Relaxed surfaces of FeCo3 (Pm-3m)

Miller indices refer to the conventional cell with roughly a = 3.5 Å. A slab's termination, or an adsorbate's site, needn't be the most stable one. Unless it was free, the lattice is the bulk crystal's, which may come from another functional.

A (111) slab with C added as an adsorbate (CCo12Fe4, net moment 29.6 μB), relaxed in RPBE with the first 8 atoms held:
17
Lattice="5.0638 0 0 2.5319 4.3854 0 0 0 20.3418" pbc="T T F"
Fe 0 0 5.81
Co 2.532 0.005 5.87
Co 1.27 2.19 5.87
Co 3.793 2.19 5.87
Co 1.262 0.728 7.869
Co 3.802 0.728 7.869
Co 2.532 2.928 7.869
Fe 5.064 2.924 7.941
Fe 2.532 1.462 9.931
Co 5.064 1.464 9.97
Co 3.8 3.653 9.97
Co 6.327 3.653 9.971
Fe 0 0 11.988
Co 3.848 2.221 12.016
Co 6.28 2.221 12.016
Co 5.064 4.328 12.016
C 2.532 1.462 12.935

A (111) slab with C added as an adsorbate (CCo12Fe4, net moment 29.8 μB), relaxed in RPBE with the first 8 atoms held:
17
Lattice="5.0638 0 0 2.5319 4.3854 0 0 0 20.3418" pbc="T T F"
Fe 0 0 5.81
Co 2.532 0.005 5.87
Co 1.27 2.19 5.87
Co 3.793 2.19 5.87
Co 1.262 0.728 7.869
Co 3.802 0.728 7.869
Co 2.532 2.928 7.869
Fe 5.064 2.924 7.941
Fe 2.532 1.462 9.893
Co 5.064 1.463 9.981
Co 3.799 3.654 9.981
Co 6.328 3.654 9.981
Fe 0 0 12.029
Co 2.532 0.034 12.031
Co 1.295 2.176 12.031
Co 3.768 2.176 12.031
C 5.064 2.924 13.015

A (111) slab with H2O added as an adsorbate (Co45Fe15H2O, net moment 124.7 μB), relaxed in r2SCAN with the first 36 atoms held:
63
Lattice="7.502 4.3313 0 0 8.6626 0 0 0 22.3071" pbc="T T F"
Fe 0 0 5.782
Co 1.256 2.162 5.848
Co 3.745 2.162 5.848
Co 0 4.338 5.848
Fe 2.501 4.331 5.782
Co 5.001 4.338 5.848
Co 1.244 6.494 5.848
Co 3.757 6.494 5.848
Co 6.246 6.494 5.848
Co 2.501 8.669 5.848
Fe 5.001 8.663 5.782
Co 6.258 10.825 5.848
Co 1.245 0.719 7.854
Fe 0 2.888 7.898
Co 2.501 2.893 7.854
Fe 5.001 2.888 7.898
Co 1.255 5.05 7.854
Co 3.746 5.05 7.854
Co 6.257 5.05 7.854
Co 0 7.225 7.854
Fe 2.501 7.219 7.898
Co 5.001 7.225 7.854
Co 3.756 9.382 7.854
Co 6.247 9.382 7.854
Co 0 1.444 9.904
Fe 2.501 1.444 9.904
Co 1.25 3.609 9.904
Co 3.751 3.609 9.904
Co 6.252 3.609 9.904
Fe 0 5.775 9.904
Co 2.501 5.775 9.904
Fe 5.001 5.775 9.904
Co 1.25 7.941 9.904
Co 3.751 7.941 9.904
Co 6.252 7.941 9.904
Co 5.001 10.106 9.904
Fe 2.513 4.321 11.927
Co 5.006 4.311 11.939
Co 1.252 6.475 11.946
Co 3.737 6.486 11.943
Fe 0 8.635 11.905
Co 2.496 8.642 11.939
Fe 4.989 8.652 11.927
Co 3.765 10.818 11.943
Co 6.25 10.807 11.946
Co 1.219 2.166 11.989
Co 0 4.293 11.969
Co 6.283 6.497 11.989
Co 2.53 2.549 13.919
Co 1.274 4.775 13.943
Co 6.259 4.786 13.922
Co 4.972 6.88 13.919
Co 1.243 9.117 13.922
Co 6.228 9.107 13.943
Co 3.719 4.774 13.973
Co 0 6.916 13.954
Fe 2.463 6.973 14.01
Co 3.783 9.105 13.973
Fe 5.039 11.304 14.01
Fe 0 2.632 14.24
O 0 2.495 16.382
H 0.772 1.959 16.612
H 6.73 6.29 16.612

A (111) slab with H2O added as an adsorbate (Co45Fe15H2O, net moment 124.3 μB), relaxed in r2SCAN with the first 36 atoms held:
63
Lattice="7.502 4.3313 0 0 8.6626 0 0 0 22.3071" pbc="T T F"
Fe 0 0 5.782
Co 1.256 2.162 5.848
Co 3.745 2.162 5.848
Co 0 4.338 5.848
Fe 2.501 4.331 5.782
Co 5.001 4.338 5.848
Co 1.244 6.494 5.848
Co 3.757 6.494 5.848
Co 6.246 6.494 5.848
Co 2.501 8.669 5.848
Fe 5.001 8.663 5.782
Co 6.258 10.825 5.848
Co 1.245 0.719 7.854
Fe 0 2.888 7.898
Co 2.501 2.893 7.854
Fe 5.001 2.888 7.898
Co 1.255 5.05 7.854
Co 3.746 5.05 7.854
Co 6.257 5.05 7.854
Co 0 7.225 7.854
Fe 2.501 7.219 7.898
Co 5.001 7.225 7.854
Co 3.756 9.382 7.854
Co 6.247 9.382 7.854
Co 0 1.444 9.904
Fe 2.501 1.444 9.904
Co 1.25 3.609 9.904
Co 3.751 3.609 9.904
Co 6.252 3.609 9.904
Fe 0 5.775 9.904
Co 2.501 5.775 9.904
Fe 5.001 5.775 9.904
Co 1.25 7.941 9.904
Co 3.751 7.941 9.904
Co 6.252 7.941 9.904
Co 5.001 10.106 9.904
Co 1.231 2.175 11.937
Co 3.746 2.174 11.921
Fe 2.473 4.349 11.943
Fe 7.479 4.348 11.904
Co 1.239 6.522 11.941
Co 6.261 6.527 11.928
Co 2.48 8.667 11.949
Fe 4.973 8.681 11.911
Co 7.485 8.676 11.936
Co 6.241 10.84 11.934
Co 4.963 4.359 12.007
Co 3.727 6.496 12
Co 2.665 2.774 13.913
Co 6.458 4.959 13.927
Co 0.121 7.131 13.947
Co 5.172 7.079 13.908
Co 6.399 9.293 13.941
Fe 0.202 2.841 14.006
Co 1.374 5.006 13.962
Fe 2.596 7.17 14.02
Co 1.41 9.328 13.961
Co 3.914 9.259 13.965
Fe 5.148 11.435 13.962
Co 3.832 4.967 14.124
O 4.035 5.006 16.285
H 4.977 4.876 16.462
H 3.595 4.199 16.586

A (111) slab with NH3 added as an adsorbate (Co45Fe15H3N, net moment 124.7 μB), relaxed in r2SCAN with the first 36 atoms held:
64
Lattice="7.502 4.3313 0 0 8.6626 0 0 0 22.3071" pbc="T T F"
Fe 0 0 5.782
Co 1.256 2.162 5.848
Co 3.745 2.162 5.848
Co 0 4.338 5.848
Fe 2.501 4.331 5.782
Co 5.001 4.338 5.848
Co 1.244 6.494 5.848
Co 3.757 6.494 5.848
Co 6.246 6.494 5.848
Co 2.501 8.669 5.848
Fe 5.001 8.663 5.782
Co 6.258 10.825 5.848
Co 1.245 0.719 7.854
Fe 0 2.888 7.898
Co 2.501 2.893 7.854
Fe 5.001 2.888 7.898
Co 1.255 5.05 7.854
Co 3.746 5.05 7.854
Co 6.257 5.05 7.854
Co 0 7.225 7.854
Fe 2.501 7.219 7.898
Co 5.001 7.225 7.854
Co 3.756 9.382 7.854
Co 6.247 9.382 7.854
Co 0 1.444 9.904
Fe 2.501 1.444 9.904
Co 1.25 3.609 9.904
Co 3.751 3.609 9.904
Co 6.252 3.609 9.904
Fe 0 5.775 9.904
Co 2.501 5.775 9.904
Fe 5.001 5.775 9.904
Co 1.25 7.941 9.904
Co 3.751 7.941 9.904
Co 6.252 7.941 9.904
Co 5.001 10.106 9.904
Fe 2.531 4.349 11.906
Co 5.024 4.319 11.948
Co 3.752 6.522 11.948
Fe 0.022 8.653 11.898
Co 2.5 8.67 11.93
Fe 5.004 8.687 11.898
Co 6.258 10.824 11.93
Co 1.239 2.197 11.983
Co 3.755 2.176 11.954
Co 0.022 4.306 11.984
Co 1.261 6.496 11.954
Co 6.292 6.52 12.036
Co 1.041 0.676 13.931
Co 2.4 2.797 13.945
Co 1.121 5.014 13.946
Co 6.072 4.971 13.935
Co 4.84 7.107 13.934
Co 6.105 9.228 13.931
Co 3.564 9.279 13.948
Co 7.316 11.443 13.947
Co 3.589 4.962 13.958
Fe 2.295 7.185 14.015
Fe 4.866 11.392 14.014
Fe 7.419 7.172 14.312
N 7.451 7.193 16.417
H 0.794 3.309 16.757
H 7.419 6.245 16.775
H 6.649 7.703 16.773

A (111) slab with NH3 added as an adsorbate (Co45Fe15H3N, net moment 124.1 μB), relaxed in r2SCAN with the first 36 atoms held:
64
Lattice="7.502 4.3313 0 0 8.6626 0 0 0 22.3071" pbc="T T F"
Fe 0 0 5.782
Co 1.256 2.162 5.848
Co 3.745 2.162 5.848
Co 0 4.338 5.848
Fe 2.501 4.331 5.782
Co 5.001 4.338 5.848
Co 1.244 6.494 5.848
Co 3.757 6.494 5.848
Co 6.246 6.494 5.848
Co 2.501 8.669 5.848
Fe 5.001 8.663 5.782
Co 6.258 10.825 5.848
Co 1.245 0.719 7.854
Fe 0 2.888 7.898
Co 2.501 2.893 7.854
Fe 5.001 2.888 7.898
Co 1.255 5.05 7.854
Co 3.746 5.05 7.854
Co 6.257 5.05 7.854
Co 0 7.225 7.854
Fe 2.501 7.219 7.898
Co 5.001 7.225 7.854
Co 3.756 9.382 7.854
Co 6.247 9.382 7.854
Co 0 1.444 9.904
Fe 2.501 1.444 9.904
Co 1.25 3.609 9.904
Co 3.751 3.609 9.904
Co 6.252 3.609 9.904
Fe 0 5.775 9.904
Co 2.501 5.775 9.904
Fe 5.001 5.775 9.904
Co 1.25 7.941 9.904
Co 3.751 7.941 9.904
Co 6.252 7.941 9.904
Co 5.001 10.106 9.904
Co 1.228 2.178 11.923
Fe 2.505 4.33 11.925
Co 4.998 4.336 11.937
Co 1.245 6.497 11.937
Co 3.736 6.495 11.935
Co 6.254 6.503 11.933
Fe 0.003 8.66 11.925
Fe 4.995 8.666 11.948
Co 7.498 8.657 11.933
Co 6.246 10.842 11.935
Co 2.518 8.68 11.991
Co 3.744 10.804 11.991
Co 1.066 0.837 13.922
Co 2.309 2.989 13.922
Co 4.814 7.285 13.924
Co 6.101 9.514 13.924
Fe 4.873 3.006 13.963
Co 3.55 5.09 13.979
Co 1.034 5.162 13.95
Co 6.05 5.186 13.95
Fe 2.334 7.27 13.963
Fe 7.295 7.338 14.005
Co 7.37 11.706 13.979
Co 3.613 9.464 14.155
N 3.413 9.579 16.242
H 2.571 9.118 16.57
H 3.391 10.539 16.57
H 4.214 9.117 16.66
